Computed properties of SrGa2Se2Te2 (Cccm)

This crystal was built from BaGa2Se2Te2 (Cccm; itself a constructed crystal) by replacing Ba by Sr.

Our DFT code relaxed the cell in r2SCAN, with our DFT code's soft PAW datasets, plane waves to 500 eV, Gaussian smearing of 0.02 eV. That geometry also served for the hybrid HSE06 (VASP).

Computing times, on virtual CPUs of a shared AMD EPYC server
Method | k-points | One run
r2SCAN (our DFT code) | 4×4×2 | not given
GLLB-SC (GPAW) | 4×4×2 | 2.5 min on 2 CPUs
TASK (GPAW) | 4×4×2 | 3.1 min on 2 CPUs
PBE0 (VASP) | 2×2×1 | not given
HSE06 (VASP) | 2×2×1 | not given
One run is the wall time to compute the 14-atom cell from scratch, at fixed geometry with those k-points, plus any analysis of its bands, orbitals and charges, which differs between methods.

Spin-orbit coupling is left out of the properties listed below, though the crystal holds Te. For the thermal conductivity, force constants were fitted to randomly displaced supercells, with k-meshes of their own, for the phonons' Boltzmann equation with three-phonon, four-phonon and isotope scattering. The crystal is perfect, ordered and at its 0 K volume, and conduction and scattering by electrons are left out. With r2SCAN or PBEsol, half of about 90 measured crystals came within a fifth and nine in ten within a factor of 2, not counting the softest and most anharmonic, for which no value is given. Heat that tunnels between modes is added, by Wigner's formula. A random alloy can conduct several times less than an ordered one, and tens of times less if its masses differ widely. A learned potential lacks long-range dipole forces, and is typically 10 to 25% from DFT.

Property | r2SCAN | HSE06
Band gap (eV) | 1.37 | 1.88
Formation energy (eV/atom) | −1.048 | n/a
Volume per atom (Å³) | 30.76 | n/a
Mean lattice thermal conductivity at 300 K (W/(m K)) | 1.34 | n/a

In r2SCAN the gap is indirect; the valence edge is mainly Te p and Se p; the conduction edge is mainly Ga s and Se p. PBE0 typically makes a semiconductor's gap 0.5 eV too wide. The hybrid PBE0 in the program VASP disagrees on the band gap, giving 2.58 eV.

At 0 K, r2SCAN finds no imaginary vibration at the zone centre.

Orthorhombic, Cccm (No. 66), with a = 6.570 Å, b = 11.361 Å, c = 11.538 Å
Ga 8l (0.012, 0.7370, 0)
Se 8l (0.273, 0.5866, 0)
Te 8k (1/4, 1/4, 0.1724)
Sr 4a (0, 0, 1/4)